Relaxed structures from a DFT study of these cases:
- an O vacancy with added 2 Cl near the interface of amorphous SiO2 on amorphous InGaZnO4 (model 2)
- an O vacancy near the interface of amorphous SiO2 on amorphous InGaZnO4 (model 2)

They can include metastable forms and reference structures, such as a clean host or a free molecule. Learned potentials proposed many of the starting structures, and made any amorphous part.

A periodic cell (Cl2Ga20In20O149Si35Zn20, charge +1, net moment 1 μB), relaxed in r2SCAN:
246
Lattice="11 0 0 0 11 0 0 0 26.7144" pbc="T T T"
O 4.767 3.156 0.023
In 0.003 9.031 0.041
In 8.42 5.802 0.084
O 3.521 9.058 0.121
Zn 9.037 1.17 0.247
O 7.015 1.471 0.21
Zn 10.749 3.519 0.607
O 7.243 3.987 0.593
O 6.694 6.907 0.735
O 6.837 9.486 0.888
Zn 5.91 0.159 0.951
O 9.764 10.55 0.981
Ga 2.556 10.518 1.094
Zn 2.682 7.585 1.248
O 9.749 7.817 1.288
Zn 2.354 2.563 1.723
O 3.979 6.267 1.718
O 4.249 0.033 1.776
O 9.575 2.43 1.808
O 1.46 9.181 1.821
O 1.044 4.107 1.995
O 9.107 5.361 2.103
O 1.647 0.85 2.152
Zn 10.742 6.576 2.337
In 8.514 9.241 2.258
Zn 10.598 0.735 2.431
In 7.933 3.473 2.6
In 5.752 6.677 2.604
O 3.485 3.32 3.027
O 1.5 6.862 2.974
In 2.85 5.271 3.186
O 6.64 2.03 3.355
Ga 4.597 10.259 3.445
O 7.491 7.662 3.47
O 8.98 10.832 3.525
Ga 1.649 8.621 3.647
O 6.788 5.109 3.675
O 3.554 8.765 3.726
O 6.4 10.19 3.746
In 0.09 3.633 3.771
Ga 8.534 6.025 3.847
Zn 4.852 2.407 3.975
Zn 1.97 0.855 4.232
O 0.206 1.669 4.245
Ga 7.41 0.676 4.379
O 9.192 4.123 4.406
O 3.915 0.63 4.47
O 4.466 6.289 4.463
O 10.088 6.79 4.469
O 0.957 10.046 4.634
O 1.561 4.701 5.041
Zn 10.131 0.129 5.129
Zn 6.906 8.691 5.13
Ga 5.782 5.206 5.36
Ga 3.728 7.731 5.48
O 8.667 1.392 5.602
O 4.628 3.676 5.557
O 1.815 7.829 5.597
Ga 2.805 3.656 6.01
O 5.041 9.029 5.98
O 8.36 9.567 6.068
O 6.213 0.962 6.178
O 2.424 1.84 6.184
In 0.259 6.404 6.164
O 6.666 6.793 6.25
In 9.074 3.315 6.383
O 7.107 4.313 6.412
In 4.354 0.084 6.491
Ga 1.13 9.537 6.489
O 0.029 0.04 6.918
Zn 6.172 2.698 7.081
O 3.957 6.707 7.115
Zn 7.916 0.452 7.227
O 9.564 5.402 7.228
Ga 0.938 1.577 7.299
O 10.936 3.115 7.349
O 2.731 9.988 7.298
Ga 7.727 5.835 7.467
Zn 5.522 7.802 7.539
O 10.904 8.389 7.504
Ga 9.091 8.882 7.563
O 2.645 4.097 7.792
O 7.999 2.359 8.022
O 1.108 6.215 8.269
O 5.202 3.651 8.396
Ga 2.967 5.847 8.356
O 8.221 7.525 8.522
O 4.559 0.777 8.632
Zn 3.512 2.551 8.641
Zn 0.037 4.586 8.658
O 8.421 10.238 8.701
O 1.846 1.518 8.93
O 5.382 8.841 9.075
O 7.202 5.331 9.223
In 3.527 9.893 9.22
Ga 0.652 7.915 9.34
Ga 8.557 2.782 9.705
O 2.569 8.001 9.728
O 10.042 1.662 9.784
O 3.804 5.609 10.032
Ga 8.757 6.253 10.002
O 0.533 9.732 10.047
Zn 9.867 10.73 9.954
Ga 5.815 4.298 10.068
In 7.177 8.968 10.071
Ga 0.764 2.125 10.247
O 9.493 4.415 10.232
O 10.369 7.147 10.418
O 4.105 3.043 10.491
O 6.913 2.684 10.593
O 1.135 3.945 10.623
In 5.191 1.283 10.708
O 3.52 10.845 11.148
Ga 3.532 7.191 11.158
Ga 2.916 4.323 11.269
O 7.862 7.221 11.349
O 8.745 9.803 11.349
O 6.134 10.489 11.283
O 1.003 1.304 11.828
In 1.51 10.296 11.805
Zn 10.599 4.325 11.883
O 5.917 4.759 11.892
O 5.174 7.789 11.854
O 2.719 5.971 12.355
Cl 9.041 1.712 12.498
In 9.396 8.246 12.548
O 2.713 8.645 12.46
In 4.55 9.632 12.609
Zn 7.065 3.343 12.669
In 7.499 10.974 12.725
In 6.528 6.451 12.831
O 3.018 3.452 12.908
O 5.869 1.794 13.008
Cl 10.683 6.209 13.267
Zn 1.622 7.384 13.405
O 0.243 9.158 13.353
In 1.469 2.214 13.638
O 10.724 3.428 13.684
O 8.229 4.287 13.898
O 1.782 0.144 14.02
O 8.093 7.194 14.066
O 8.507 9.866 14.072
O 5.581 10.567 14.13
In 3.293 5.016 14.263
Si 5.444 1.163 14.462
O 5.125 6.22 14.479
Si 0.788 10.053 14.654
Si 9.478 3.717 14.757
O 3.981 1.577 15.004
O 2.188 6.597 15.169
O 2.079 3.387 15.309
O 10.576 10.744 15.444
O 6.491 1.674 15.574
O 9.014 2.387 15.613
Si 9.107 10.077 15.556
Si 8.075 7.465 15.676
O 4.036 8.344 15.697
O 1.521 9.057 15.674
Si 5.195 7.218 15.789
O 10.133 4.67 15.933
O 6.57 8.011 15.942
Si 3.292 2.626 16.036
Si 2.525 7.891 16.113
O 9.191 8.56 16.111
O 4.375 3.852 16.228
Si 7.873 1.58 16.425
O 8.24 0.014 16.515
O 8.295 6.236 16.684
O 4.899 6.276 17.062
O 2.776 1.858 17.316
Si 9.532 5.361 17.272
Si 4.928 4.732 17.5
O 2.442 7.667 17.684
O 6.403 4.301 17.874
O 7.652 2.059 17.951
O 10.555 6.254 18.165
O 8.959 4.278 18.32
O 0.583 0.738 18.36
Si 1.881 1.708 18.643
Si 7.585 3.517 18.648
O 3.899 4.49 18.703
O 1.351 3.127 19.199
Si 2.599 7.851 19.281
O 9.86 9.707 19.305
Si 10.81 0.007 19.596
O 2.909 0.999 19.67
O 3.087 9.334 19.681
Si 10.867 6.519 19.753
O 3.69 6.837 19.871
O 1.165 7.466 19.897
Si 3.872 5.266 20.14
O 7.308 3.505 20.229
O 9.878 1.09 20.38
O 0.129 5.083 20.484
O 9.697 7.376 20.497
Si 2.6 10.643 20.502
Si 1.244 3.91 20.621
O 0.998 10.547 20.61
Si 9.284 8.935 20.66
O 5.297 5.123 20.828
O 2.664 4.614 20.975
O 7.691 9.011 21.007
Si 6.497 4.245 21.43
Si 9.381 0.551 21.838
O 0.98 2.782 21.752
O 7.761 0.5 21.943
O 9.838 9.944 21.867
O 3.246 10.818 21.946
O 5.821 3.081 22.315
O 7.405 5.264 22.26
O 5.614 9.878 22.314
Si 7.211 9.979 22.251
O 10.04 1.488 22.971
Si 4.387 10.62 23.052
Si 0.474 2.229 23.181
O 8.755 7.347 23.335
O 9.681 4.975 23.395
Si 8.279 5.794 23.512
O 4.946 1.001 23.675
Si 5.318 2.565 23.734
O 7.818 9.678 23.732
O 1.39 1.184 24.04
O 3.955 3.321 24.246
O 0.519 3.46 24.213
O 0.989 5.981 24.309
O 3.755 9.768 24.255
Si 8.856 8.596 24.367
Si 10.821 4.873 24.504
O 6.485 2.865 24.825
O 10.303 9.085 24.815
O 7.588 5.564 24.925
O 3.286 7.243 24.88
O 5.599 8.394 25.438
Si 3.996 8.623 25.357
Si 2.078 6.327 25.452
Si 1.204 1.246 25.663
Si 3.468 3.486 25.774
O 8.165 8.111 25.787
O 2.736 4.904 26
O 10.253 4.898 26.046
O 10.793 1.835 26.198
O 2.393 2.31 26.287
O 1.511 10.781 26.269
Si 6.384 2.929 26.442
Si 6.743 8.252 26.541
O 1.315 7.133 26.63

A periodic cell (Cl2Ga20In20O149Si35Zn20, charge +2), relaxed in r2SCAN:
246
Lattice="11 0 0 0 11 0 0 0 26.7144" pbc="T T T"
O 4.761 3.16 0.034
In 8.392 5.76 0.041
In 0.019 9.052 0.062
O 3.541 9.059 0.147
Zn 9.036 1.194 0.237
O 7.016 1.467 0.223
Zn 10.76 3.534 0.594
O 7.238 3.976 0.594
O 6.705 6.895 0.74
Zn 5.911 0.137 0.929
O 6.857 9.479 0.893
O 9.767 10.588 1.026
Ga 2.583 10.524 1.107
Zn 2.685 7.595 1.257
O 9.783 7.89 1.347
Zn 2.362 2.568 1.699
O 3.983 6.268 1.709
O 4.267 0.046 1.795
O 9.585 2.448 1.805
O 1.476 9.2 1.838
O 1.058 4.109 1.984
O 9.118 5.385 2.074
O 1.668 0.854 2.191
Zn 10.754 6.583 2.321
In 8.5 9.254 2.294
Zn 10.599 0.764 2.441
In 7.938 3.481 2.595
In 5.757 6.677 2.598
O 3.471 3.302 3.036
O 1.517 6.875 2.952
In 2.86 5.269 3.173
O 6.656 2.046 3.383
O 7.498 7.667 3.476
Ga 4.622 10.26 3.458
O 9.009 10.872 3.538
O 6.803 5.113 3.659
Ga 1.655 8.629 3.662
O 3.566 8.776 3.73
O 6.435 10.195 3.746
In 0.103 3.647 3.76
Ga 8.548 6.033 3.828
Zn 4.856 2.405 3.972
O 0.194 1.666 4.221
Zn 1.99 0.891 4.267
Ga 7.401 0.695 4.415
O 9.202 4.12 4.388
O 4.478 6.288 4.449
O 10.111 6.781 4.45
O 3.942 0.621 4.503
O 0.942 10.062 4.644
O 1.572 4.72 5.015
Zn 10.142 0.088 5.143
Zn 6.934 8.676 5.148
Ga 5.798 5.204 5.348
O 4.637 3.678 5.54
Ga 3.744 7.728 5.474
O 8.717 1.373 5.626
O 1.828 7.841 5.574
Ga 2.815 3.675 5.989
O 5.072 9.024 5.974
O 8.414 9.564 6.045
O 2.365 1.871 6.105
O 6.266 0.968 6.17
In 0.268 6.407 6.158
O 6.673 6.791 6.236
In 9.09 3.348 6.38
O 7.127 4.312 6.389
In 4.415 0.048 6.518
Ga 1.146 9.54 6.498
O 0.043 0.062 6.91
Zn 6.186 2.71 7.092
O 3.97 6.703 7.099
O 9.562 5.419 7.215
Zn 7.961 0.462 7.261
Ga 0.934 1.615 7.288
O 10.938 3.151 7.349
O 2.749 9.983 7.288
Ga 7.727 5.838 7.463
Zn 5.535 7.784 7.546
O 10.916 8.398 7.489
Ga 9.097 8.871 7.569
O 2.655 4.095 7.769
O 8.006 2.36 8.01
O 1.127 6.204 8.212
O 5.185 3.601 8.392
Ga 2.981 5.848 8.351
O 8.198 7.532 8.512
O 4.56 0.752 8.617
Zn 3.54 2.574 8.651
Zn 0.019 4.619 8.692
O 8.434 10.231 8.702
O 1.871 1.547 8.898
O 5.393 8.851 9.057
O 7.196 5.33 9.211
In 3.522 9.87 9.226
Ga 0.664 7.898 9.321
O 10.062 1.637 9.741
Ga 8.563 2.752 9.717
O 2.583 7.961 9.699
Ga 5.799 4.281 10.038
O 3.811 5.583 10.022
Ga 8.748 6.238 10.003
O 0.548 9.709 10.04
Zn 9.877 10.708 9.976
In 7.174 8.954 10.089
Ga 0.775 2.124 10.232
O 9.478 4.385 10.227
O 10.394 7.057 10.325
O 4.064 3.006 10.526
O 6.902 2.66 10.57
O 1.126 3.946 10.608
In 5.177 1.269 10.717
O 3.514 10.823 11.141
Ga 3.535 7.169 11.155
Ga 2.905 4.31 11.282
O 6.128 10.476 11.283
O 7.882 7.214 11.363
O 8.742 9.797 11.358
O 1.008 1.302 11.811
O 5.181 7.776 11.836
In 1.504 10.288 11.813
Zn 10.585 4.316 11.878
O 5.915 4.747 11.862
O 2.721 5.956 12.35
O 2.705 8.624 12.441
Cl 9.044 1.715 12.452
In 9.341 8.28 12.638
In 4.543 9.608 12.614
Zn 7.052 3.337 12.653
In 7.479 10.996 12.728
In 6.527 6.424 12.83
O 2.996 3.448 12.926
O 5.87 1.781 13.006
Cl 10.662 6.224 13.22
Zn 1.613 7.37 13.397
O 0.227 9.16 13.352
In 1.444 2.206 13.642
O 10.707 3.433 13.675
O 8.214 4.296 13.868
O 1.767 0.136 14.007
O 8.065 7.198 14.088
O 8.49 9.886 14.077
O 5.565 10.561 14.126
In 3.277 5.006 14.286
Si 5.424 1.156 14.464
O 5.116 6.217 14.47
Si 9.457 3.73 14.745
Si 0.774 10.052 14.655
O 3.961 1.573 14.996
O 2.163 6.591 15.162
O 2.05 3.366 15.319
O 10.564 10.752 15.441
O 6.469 1.671 15.573
O 8.983 2.397 15.591
Si 9.094 10.09 15.567
Si 8.049 7.473 15.702
O 4.012 8.338 15.674
O 1.5 9.051 15.67
Si 5.174 7.216 15.784
O 10.106 4.688 15.916
Si 3.271 2.611 16.041
O 6.544 8.015 15.958
Si 2.506 7.885 16.108
O 9.172 8.57 16.111
O 4.347 3.849 16.223
Si 7.853 1.591 16.422
O 8.227 0.027 16.519
O 8.278 6.246 16.704
O 4.862 6.27 17.049
O 2.773 1.841 17.326
Si 9.521 5.366 17.272
Si 4.911 4.729 17.494
O 2.426 7.667 17.677
O 6.396 4.311 17.847
O 7.635 2.066 17.945
O 10.547 6.254 18.164
O 8.953 4.274 18.311
O 0.574 0.733 18.373
Si 7.57 3.527 18.636
Si 1.875 1.701 18.654
O 3.902 4.478 18.71
O 1.347 3.124 19.2
Si 2.586 7.851 19.276
O 9.846 9.705 19.322
Si 10.8 0.003 19.61
O 2.898 0.996 19.69
O 3.075 9.333 19.675
Si 10.859 6.516 19.755
O 3.679 6.835 19.856
O 1.155 7.465 19.896
Si 3.864 5.268 20.14
O 7.289 3.519 20.215
O 9.871 1.084 20.401
O 0.12 5.08 20.484
O 9.689 7.37 20.505
Si 2.589 10.633 20.509
Si 1.239 3.91 20.619
O 0.987 10.539 20.623
Si 9.277 8.928 20.675
O 5.286 5.142 20.838
O 2.657 4.616 20.976
O 7.686 9.002 21.033
Si 6.498 4.271 21.419
O 0.977 2.784 21.757
Si 9.38 0.542 21.859
O 9.832 9.934 21.89
O 7.762 0.492 21.981
O 3.232 10.787 21.959
O 7.427 5.298 22.22
O 5.842 3.113 22.328
O 5.612 9.872 22.341
Si 7.208 9.971 22.274
O 10.048 1.48 22.991
Si 4.381 10.624 23.058
Si 0.479 2.228 23.183
O 9.685 4.958 23.388
O 8.81 7.344 23.356
Si 8.293 5.797 23.486
O 4.928 1.021 23.656
Si 5.318 2.578 23.728
O 7.807 9.656 23.76
O 1.399 1.185 24.049
O 0.532 3.459 24.223
O 3.959 3.34 24.252
O 0.986 5.991 24.318
O 3.767 9.794 24.293
Si 8.869 8.597 24.382
Si 10.826 4.872 24.494
O 6.48 2.85 24.834
O 7.568 5.554 24.884
O 3.284 7.258 24.899
O 10.297 9.132 24.851
Si 4.008 8.631 25.371
Si 2.074 6.338 25.459
O 5.611 8.392 25.454
Si 1.209 1.253 25.666
Si 3.469 3.5 25.775
O 8.189 8.078 25.803
O 2.731 4.914 26.011
O 10.248 4.902 26.037
O 10.798 1.835 26.209
O 2.394 2.321 26.297
O 1.519 10.796 26.3
Si 6.373 2.918 26.444
Si 6.762 8.24 26.545
O 1.312 7.146 26.642

A periodic cell (Cl2Ga20In20O149Si35Zn20), relaxed in r2SCAN:
246
Lattice="11 0 0 0 11 0 0 0 26.7144" pbc="T T T"
In 10.968 9.112 0.025
O 3.457 9.152 0.022
In 8.378 5.883 0.074
Zn 9.008 1.253 0.241
O 6.983 1.537 0.189
Zn 10.72 3.6 0.624
O 7.213 4.051 0.556
O 6.62 6.98 0.674
O 6.784 9.559 0.857
Zn 5.881 0.24 0.958
O 9.727 10.626 0.975
Ga 2.529 10.585 1.066
Zn 2.646 7.649 1.185
O 9.699 7.891 1.237
O 4.209 0.108 1.75
O 3.917 6.329 1.657
O 9.534 2.492 1.793
Zn 2.355 2.62 1.752
O 1.448 9.232 1.783
O 1.014 4.14 2.018
O 1.612 0.913 2.12
O 9.064 5.43 2.064
In 8.475 9.334 2.239
Zn 10.697 6.668 2.306
Zn 10.556 0.805 2.442
In 7.899 3.543 2.585
In 5.689 6.747 2.552
O 3.56 3.421 2.943
O 1.459 6.918 2.953
In 2.825 5.329 3.171
O 6.614 2.111 3.357
O 7.433 7.756 3.389
Ga 4.565 10.38 3.445
O 8.962 10.911 3.543
O 6.746 5.174 3.633
Ga 1.661 8.691 3.618
O 3.571 8.852 3.654
O 6.371 10.319 3.712
In 0.061 3.699 3.819
Ga 8.453 6.103 3.798
Zn 4.839 2.512 4.033
Zn 1.93 0.897 4.208
O 0.194 1.727 4.232
O 10.008 6.921 4.34
Ga 7.383 0.774 4.404
O 9.145 4.197 4.399
O 4.461 6.369 4.378
O 3.854 0.741 4.46
O 0.922 10.123 4.587
O 1.574 4.726 5.029
Zn 6.864 8.799 5.055
Zn 10.109 0.258 5.174
Ga 5.74 5.282 5.342
Ga 3.763 7.83 5.424
O 1.854 7.93 5.496
O 4.584 3.774 5.591
O 8.613 1.458 5.656
In 0.224 6.535 5.948
O 5.04 9.137 5.963
Ga 2.8 3.734 6.13
O 6.757 6.865 6.07
O 8.207 9.734 6.087
O 6.125 1.175 6.215
O 2.476 1.906 6.35
In 8.974 3.36 6.423
Ga 1.121 9.616 6.441
In 4.263 0.279 6.537
O 7.011 4.365 6.462
O 0.037 0.112 6.94
O 4.088 6.731 6.966
O 9.568 5.392 7.09
O 10.913 3.059 7.222
Zn 7.75 0.542 7.279
Zn 6.073 2.854 7.32
Ga 7.793 5.947 7.34
O 10.803 8.47 7.29
O 2.695 10.069 7.26
Ga 0.987 1.585 7.446
Zn 5.655 7.848 7.429
Ga 9.026 8.99 7.508
O 1.052 6.332 7.843
O 2.742 4.341 7.854
O 8.002 2.411 8.2
Zn 0.27 4.593 8.241
Ga 2.96 6.206 8.31
O 8.273 7.551 8.403
O 4.756 0.361 8.615
O 8.406 10.306 8.731
O 5.252 3.172 9.072
O 7.221 5.391 9.06
Ga 0.586 7.872 9.073
O 5.499 8.52 9.149
In 3.672 9.585 9.094
O 1.717 1.733 9.154
Zn 3.188 3.106 9.271
O 2.486 7.83 9.253
O 4.137 5.778 9.826
Ga 8.53 2.772 9.917
Ga 5.712 4.774 9.922
Ga 8.727 6.215 9.949
O 0.483 9.618 9.854
Zn 9.927 10.747 9.929
In 7.184 9.092 10.131
O 9.998 1.677 10.292
Cl 1.21 4.904 10.285
O 10.316 7.204 10.313
In 5.271 1.296 10.38
O 9.206 4.424 10.523
Ga 0.825 1.753 10.725
O 3.489 10.318 11.038
O 7.232 2.121 11.136
O 3.637 2.432 11.092
O 7.884 7.292 11.252
Ga 3.695 6.673 11.37
O 8.809 9.913 11.412
O 6.139 10.555 11.384
In 1.606 9.664 11.622
O 6.051 4.864 11.713
Zn 10.478 4.159 11.948
O 0.696 0.469 12.041
O 2.331 7.737 11.985
O 1.107 2.993 12.141
O 5.088 7.62 12.183
In 9.633 8.187 12.226
In 7.766 0.466 12.427
Ga 3.007 3.31 12.564
O 2.976 5.28 12.617
In 4.572 9.599 12.688
Zn 6.404 3.34 12.901
In 6.819 6.46 12.863
Cl 10.548 6.019 13.36
Zn 1.67 6.679 13.392
O 0.294 8.89 13.405
O 4.551 3.399 13.649
O 6.476 1.53 13.714
In 0.41 1.697 13.717
O 9.897 3.15 13.718
O 2.604 10.06 13.707
O 7.801 4.704 13.833
O 9.28 0.409 13.858
O 8.184 7.836 13.915
O 5.636 10.186 14.327
In 4.065 5.203 14.43
O 2.237 2.619 14.457
Si 1.276 9.641 14.483
O 5.635 6.494 14.649
Si 8.869 3.897 14.752
Si 5.787 0.666 14.926
O 0.404 10.937 15.097
O 2.511 6.437 15.199
Si 9.726 10.851 15.286
O 4.389 1.295 15.489
Si 8.301 8.093 15.517
O 7.933 2.898 15.619
Si 3.269 2.413 15.709
O 9.221 9.403 15.716
O 1.556 8.768 15.811
O 9.799 4.601 15.929
Si 5.524 7.322 16.046
O 4.205 8.256 16.052
O 6.786 0.667 16.233
O 3.963 3.901 16.214
Si 2.686 7.7 16.229
O 6.837 8.212 16.233
O 9.005 6.944 16.375
O 9.405 0.887 16.47
Si 7.993 1.66 16.641
O 2.347 2.03 16.977
O 5.246 6.089 17.098
Si 9.4 5.6 17.151
Si 4.707 4.617 17.517
O 2.506 7.361 17.779
O 5.901 3.687 18.01
O 8.192 4.928 17.998
O 7.985 2.23 18.153
O 10.531 6.016 18.234
O 0.475 0.72 18.275
Si 1.757 1.729 18.433
Si 7.405 3.663 18.625
O 3.611 4.74 18.666
O 1.28 3.094 19.169
O 2.886 0.971 19.332
Si 2.53 7.807 19.333
O 9.842 9.675 19.288
Si 10.767 0.006 19.546
O 3.007 9.33 19.55
Si 10.814 6.445 19.783
O 1.053 7.477 19.873
O 7.409 3.749 20.231
Si 3.765 5.304 20.186
O 3.557 6.894 20.163
O 9.844 1.077 20.347
Si 2.594 10.704 20.312
O 9.626 7.327 20.474
O 1.002 10.617 20.535
Si 1.218 3.838 20.612
O 0.125 5.045 20.561
Si 9.261 8.905 20.641
O 5.25 5.106 20.705
O 2.644 4.507 21.017
O 7.667 8.995 20.977
Si 6.484 4.367 21.413
O 0.943 2.687 21.71
O 3.298 10.941 21.73
Si 9.351 0.536 21.799
O 9.821 9.929 21.835
O 7.729 0.498 21.862
O 5.578 9.887 22.233
Si 7.173 9.988 22.194
O 5.851 3.167 22.283
O 7.276 5.45 22.275
Si 4.353 10.682 22.919
O 9.986 1.466 22.951
Si 0.415 2.219 23.156
O 8.766 7.421 23.337
O 9.582 5.015 23.375
Si 8.219 5.893 23.513
O 4.934 1.053 23.551
Si 5.309 2.614 23.68
O 7.77 9.732 23.685
O 1.345 1.216 24.036
O 0.441 3.499 24.125
O 3.688 9.828 24.111
O 3.938 3.354 24.195
O 0.92 6.018 24.262
Si 8.821 8.685 24.354
Si 10.75 4.906 24.462
O 6.463 2.896 24.789
O 3.219 7.325 24.798
O 10.256 9.203 24.803
O 7.527 5.667 24.923
Si 3.933 8.715 25.261
Si 2.026 6.39 25.385
O 5.541 8.496 25.377
Si 1.163 1.319 25.659
Si 3.439 3.544 25.723
O 8.107 8.207 25.757
O 2.709 4.969 25.911
O 10.203 4.934 26.009
O 10.756 1.923 26.179
O 2.363 2.38 26.248
O 1.455 10.852 26.261
Si 6.356 2.991 26.409
Si 6.677 8.335 26.497
O 1.273 7.193 26.57
O 4.739 3.228 26.684

A periodic cell (Cl2Ga20In20O149Si35Zn20), relaxed in r2SCAN:
246
Lattice="11 0 0 0 11 0 0 0 26.7144" pbc="T T T"
O 4.724 3.232 0.005
In 10.963 9.109 0.011
In 8.38 5.873 0.071
O 3.474 9.119 0.055
Zn 9.001 1.252 0.238
O 6.977 1.54 0.191
Zn 10.729 3.592 0.628
O 7.207 4.051 0.571
O 6.636 6.973 0.685
O 6.802 9.553 0.843
Zn 5.886 0.224 0.942
O 9.728 10.626 0.962
Ga 2.536 10.566 1.062
Zn 2.649 7.626 1.199
O 9.705 7.895 1.239
O 4.219 0.097 1.744
O 3.945 6.313 1.669
O 9.541 2.484 1.787
Zn 2.357 2.611 1.76
O 1.442 9.228 1.785
O 1.03 4.133 2.017
O 1.623 0.897 2.111
O 9.088 5.429 2.057
In 8.486 9.341 2.237
Zn 10.721 6.667 2.284
Zn 10.569 0.805 2.43
In 7.928 3.546 2.591
In 5.713 6.75 2.564
O 1.486 6.909 2.929
O 3.535 3.389 3.003
In 2.85 5.325 3.176
O 6.648 2.117 3.369
O 7.462 7.754 3.393
Ga 4.599 10.355 3.43
O 8.99 10.912 3.539
O 6.784 5.181 3.634
Ga 1.673 8.682 3.607
O 3.589 8.834 3.639
O 6.41 10.315 3.677
In 0.109 3.702 3.839
Ga 8.499 6.111 3.789
Zn 4.872 2.495 4.021
Zn 1.965 0.879 4.178
O 0.238 1.724 4.221
O 10.05 6.929 4.342
O 3.887 0.717 4.45
Ga 7.406 0.772 4.42
O 9.19 4.213 4.392
O 4.495 6.359 4.402
O 0.956 10.117 4.591
O 1.627 4.734 5.024
Zn 6.918 8.808 5.048
Zn 10.146 0.254 5.156
Ga 5.807 5.292 5.34
Ga 3.781 7.832 5.419
O 1.87 7.914 5.471
O 8.67 1.478 5.636
O 4.661 3.761 5.605
O 5.073 9.145 5.911
In 0.242 6.582 5.991
Ga 2.853 3.708 6.074
O 6.797 6.886 6.1
O 8.271 9.732 6.075
O 6.192 1.115 6.18
O 2.541 1.883 6.354
In 9.037 3.386 6.407
O 7.094 4.402 6.444
Ga 1.141 9.603 6.441
In 4.305 0.233 6.51
O 0.076 0.106 6.929
O 4.103 6.792 6.996
O 0.011 3.093 7.096
O 9.659 5.439 7.106
Zn 6.147 2.84 7.213
Zn 7.857 0.56 7.277
O 10.845 8.461 7.314
O 2.742 9.952 7.261
Ga 1.012 1.587 7.418
Ga 7.862 5.979 7.363
Zn 5.685 7.896 7.411
Ga 9.074 9.003 7.517
O 2.736 4.319 7.806
O 1.198 6.435 7.904
O 8.054 2.442 8.138
Zn 0.463 4.589 8.135
Ga 3.066 6.151 8.344
O 8.301 7.584 8.439
O 4.65 0.467 8.58
O 8.479 10.321 8.73
Zn 3.336 2.933 9.036
O 5.368 3.165 8.957
O 1.767 1.701 9.115
O 7.34 5.36 9.071
O 5.511 8.649 9.089
In 3.651 9.653 9.132
Ga 0.67 7.846 9.166
O 2.644 7.715 9.608
O 4.228 5.713 9.801
Ga 8.568 2.775 9.867
Ga 5.794 4.723 9.89
O 0.629 9.606 9.86
O 10.085 1.73 9.993
Ga 8.827 6.142 10.017
Zn 10.011 10.749 9.956
In 7.259 9.006 10.098
Cl 1.155 4.817 10.245
In 5.355 1.292 10.34
O 10.384 7.195 10.363
O 9.227 4.369 10.635
Ga 0.81 1.868 10.651
O 3.764 2.553 10.918
O 7.313 2.02 11.047
O 3.514 10.533 11.03
Ga 3.695 6.905 11.181
O 7.96 7.232 11.272
O 6.191 10.504 11.296
O 8.868 9.883 11.383
O 6.18 4.748 11.674
In 1.63 9.925 11.693
O 0.382 0.562 11.921
O 5.292 7.61 11.892
O 1.273 2.981 12.142
Zn 10.454 4.028 12.086
Ga 3.08 3.647 12.17
O 2.77 8.229 12.331
In 9.616 8.173 12.296
In 7.744 0.43 12.403
O 2.937 5.574 12.432
In 4.653 9.51 12.502
In 6.822 6.359 12.835
Zn 6.325 3.342 12.993
Zn 1.672 7.031 13.346
Cl 10.684 5.962 13.354
O 0.36 8.853 13.419
O 4.368 3.565 13.498
O 6.32 1.521 13.612
O 9.95 2.9 13.722
In 0.764 1.647 13.755
O 2.136 10.771 13.777
O 7.838 4.51 13.895
O 8.227 7.632 13.925
O 8.61 10.797 14.105
O 5.31 10.222 14.257
In 3.828 5.282 14.4
O 5.503 6.516 14.543
Si 1.081 9.84 14.541
Si 5.554 0.701 14.816
O 2.008 2.943 14.78
Si 8.933 3.677 14.774
O 0.004 10.954 15.117
O 2.398 6.598 15.181
O 4.193 1.442 15.295
Si 9.421 10.55 15.426
Si 8.294 7.86 15.537
O 8.069 2.639 15.666
Si 3.172 2.551 15.802
O 1.632 9.006 15.792
O 9.409 8.986 15.843
O 9.868 4.446 15.914
Si 5.489 7.364 15.946
O 4.199 8.326 16.004
O 6.809 8.253 16.085
O 6.445 0.685 16.189
O 3.978 4.006 16.204
Si 2.669 7.847 16.207
O 8.638 6.579 16.422
O 9.008 0.412 16.71
Si 7.766 1.443 16.7
O 5.255 6.182 17.056
O 2.505 2.056 17.169
Si 9.413 5.39 17.164
Si 4.728 4.718 17.499
O 2.482 7.493 17.75
O 5.933 3.803 17.971
O 8.427 4.572 18.137
O 7.694 2 18.215
O 10.518 6.055 18.16
O 0.47 0.791 18.304
Si 1.757 1.787 18.541
Si 7.359 3.505 18.678
O 3.633 4.818 18.656
O 1.234 3.169 19.198
Si 2.498 7.875 19.321
O 9.802 9.728 19.273
Si 10.723 0.055 19.545
O 2.835 1.052 19.512
O 2.954 9.397 19.582
Si 10.772 6.486 19.722
O 1.021 7.506 19.833
O 3.542 6.966 20.135
Si 3.748 5.374 20.181
O 7.288 3.628 20.276
O 9.796 1.118 20.357
O 9.579 7.369 20.404
Si 2.527 10.732 20.399
O 0.066 5.108 20.545
Si 1.176 3.92 20.632
Si 9.216 8.943 20.611
O 0.929 10.645 20.566
O 5.218 5.156 20.741
O 2.602 4.603 21.005
O 7.625 9.034 20.965
Si 6.417 4.344 21.434
O 0.919 2.767 21.737
Si 9.325 0.558 21.811
O 9.776 9.946 21.826
O 3.215 10.906 21.831
O 7.705 0.524 21.907
Si 7.147 10.007 22.205
O 5.741 3.175 22.31
O 7.278 5.393 22.275
O 5.55 9.918 22.254
O 9.989 1.474 22.959
Si 4.322 10.677 22.973
Si 0.411 2.238 23.17
O 8.742 7.4 23.317
O 9.589 5.006 23.383
Si 8.213 5.866 23.508
O 4.887 1.051 23.611
Si 5.253 2.615 23.717
O 7.75 9.711 23.687
O 1.348 1.226 24.038
O 3.891 3.362 24.235
O 0.439 3.495 24.169
O 3.684 9.807 24.164
O 0.921 6.015 24.273
Si 8.813 8.663 24.336
Si 10.749 4.907 24.477
O 6.424 2.908 24.806
O 3.228 7.294 24.826
O 10.25 9.179 24.783
O 7.526 5.644 24.921
Si 3.943 8.681 25.291
Si 2.018 6.38 25.406
O 5.549 8.464 25.386
Si 1.163 1.306 25.662
O 8.117 8.178 25.749
Si 3.417 3.543 25.766
O 10.204 4.937 26.025
O 2.678 4.962 25.965
O 10.757 1.906 26.187
O 2.354 2.364 26.278
O 1.466 10.834 26.251
Si 6.341 2.996 26.427
Si 6.692 8.32 26.497
O 1.265 7.197 26.581
